Relaxed structures: P213 RuSi(110) on P42/mnm SnO2(100)

1 cell of RuSi(110) on 2 of SnO2(100), with [001] along [010]; the film is strained by +1.1% and −3.6% in the plane and +0.7% along its normal. The learned potential PET-MAD placed the film on the substrate, for up to three pairs of terminations. DFT then relaxed up to 6 Å on each side of the interface, with the rest of the substrate held and the rest of the film rigid, and the same atoms of each slab alone.

The interface (32 O, 28 Ru, 28 Si and 16 Sn atoms), relaxed in r2SCAN+rVV10:
104
Lattice="0 4.7519 0 -6.4097 0 0 0 0 56" pbc="T T F"
O -3.206 1.725 6.952
O -0.001 1.725 6.952
Sn -4.808 2.321 7.986
Sn -1.603 2.321 7.986
O -3.205 3.425 8.845
O 0 3.425 8.845
O -4.809 0.973 9.503
O -1.604 0.973 9.503
Sn -3.206 0.005 10.388
Sn -0.001 0.005 10.388
O -4.809 3.822 11.295
O -1.604 3.822 11.295
O -3.205 1.451 11.847
O 0 1.451 11.847
Sn -4.807 2.376 12.76
Sn -1.602 2.376 12.76
O -3.205 3.3 13.683
O 0 3.3 13.683
O -4.807 0.923 14.212
O -1.602 0.923 14.212
Sn -3.205 0 15.136
Sn 0 0 15.136
O -4.807 3.828 16.059
O -1.602 3.828 16.059
O -3.205 1.452 16.588
O 0 1.452 16.588
Sn -4.807 2.376 17.512
Sn -1.602 2.376 17.512
O -3.205 3.3 18.435
O 0 3.3 18.435
O -4.807 0.923 18.964
O -1.602 0.923 18.964
Sn -3.205 0 19.888
Sn 0 0 19.888
O -4.803 3.833 20.811
O -1.604 3.837 20.833
O -3.191 1.476 21.307
O -0.005 1.428 21.373
Sn -4.784 2.371 22.237
Sn -1.614 2.37 22.271
O -6.383 3.27 23.173
O -3.213 3.256 23.252
O -4.73 0.819 23.606
O -1.66 0.896 23.746
Sn -6.36 0.056 24.502
Sn -3.221 4.668 24.782
O -1.47 3.539 25.39
O -4.957 2.839 25.674
Si -1.384 2.389 26.538
Si -5.015 1.712 26.876
Ru -0.537 0.35 27.006
Ru -4.378 4.117 27.359
Ru -2.905 1.656 28.019
Ru -0.308 2.72 28.616
Si -2.307 4.079 28.603
Si -5.951 0.161 29.181
Si -4.412 2.598 29.638
Ru -3.737 0.236 30.311
Si -1.85 1.721 30.251
Ru -6.07 1.53 31.137
Ru -1.226 3.906 31.062
Ru -3.599 2.655 31.924
Si -5.468 4.079 31.957
Si -2.862 0.144 32.534
Si -1.258 2.518 33.011
Ru -0.509 0.282 33.618
Si -5.049 1.714 33.587
Ru -4.436 3.908 34.404
Ru -2.879 1.53 34.491
Ru -0.394 2.655 35.272
Si -2.263 4.079 35.305
Si -6.067 0.144 35.883
Si -4.463 2.518 36.359
Si -1.845 1.714 36.935
Ru -3.713 0.282 36.966
Ru -6.084 1.53 37.839
Ru -1.231 3.908 37.752
Ru -3.599 2.655 38.62
Si -5.468 4.079 38.653
Si -2.862 0.144 39.23
Si -1.258 2.518 39.707
Ru -0.509 0.282 40.314
Si -5.049 1.714 40.283
Ru -4.436 3.908 41.1
Ru -2.879 1.53 41.187
Ru -0.394 2.655 41.968
Si -2.263 4.079 42.001
Si -6.067 0.144 42.578
Si -4.463 2.518 43.055
Si -1.845 1.714 43.631
Ru -3.713 0.282 43.662
Ru -1.233 3.922 44.423
Ru -6.076 1.541 44.521
Ru -3.591 2.636 45.305
Si -5.44 4.091 45.335
Si -2.907 0.173 45.937
Si -1.218 2.55 46.372
Ru -0.564 0.304 46.902
Si -5.006 1.719 47.115
Ru -4.47 4.02 47.709
Ru -2.797 1.61 47.883
Si -2.255 4.018 48.496
Ru -0.319 2.628 48.603
Si -6.181 0.236 49.13

The strained slab of P213 RuSi(110) alone (28 Ru and 28 Si atoms), relaxed in r2SCAN+rVV10:
56
Lattice="0 4.7519 0 -6.4097 0 0 0 0 35.84" pbc="T T F"
Si -1.097 2.544 6.552
Ru -0.532 0.181 7.136
Si -5.026 1.571 7.136
Ru -4.482 3.891 7.837
Ru -2.829 1.554 8.02
Si -2.274 3.981 8.578
Ru -0.339 2.583 8.829
Si -6.069 0.088 9.332
Si -4.405 2.45 9.751
Ru -3.684 0.177 10.399
Si -1.844 1.633 10.388
Ru -1.209 3.828 11.215
Ru -6.043 1.442 11.302
Ru -3.571 2.567 12.05
Si -5.44 3.99 12.083
Si -2.834 0.055 12.661
Si -1.23 2.429 13.137
Ru -0.481 0.193 13.744
Si -5.021 1.625 13.713
Ru -4.408 3.819 14.53
Ru -2.851 1.441 14.617
Ru -0.366 2.567 15.398
Si -2.235 3.99 15.431
Si -6.039 0.055 16.009
Si -4.435 2.429 16.485
Ru -3.686 0.193 17.092
Si -1.817 1.625 17.061
Ru -1.203 3.819 17.878
Ru -6.056 1.441 17.965
Ru -3.571 2.567 18.746
Si -5.44 3.99 18.779
Si -2.834 0.055 19.357
Si -1.23 2.429 19.833
Ru -0.481 0.193 20.44
Si -5.021 1.625 20.409
Ru -4.408 3.819 21.226
Ru -2.851 1.441 21.313
Ru -0.366 2.567 22.094
Si -2.235 3.99 22.127
Si -6.039 0.055 22.704
Si -4.435 2.429 23.181
Ru -3.686 0.193 23.788
Si -1.817 1.625 23.757
Ru -1.205 3.833 24.549
Ru -6.048 1.452 24.647
Ru -3.563 2.547 25.431
Si -5.413 4.002 25.461
Si -2.879 0.084 26.063
Si -1.19 2.461 26.498
Ru -0.537 0.215 27.028
Si -4.979 1.63 27.241
Ru -4.442 3.931 27.835
Ru -2.769 1.521 28.009
Si -2.227 3.929 28.622
Ru -0.291 2.539 28.729
Si -6.154 0.147 29.256
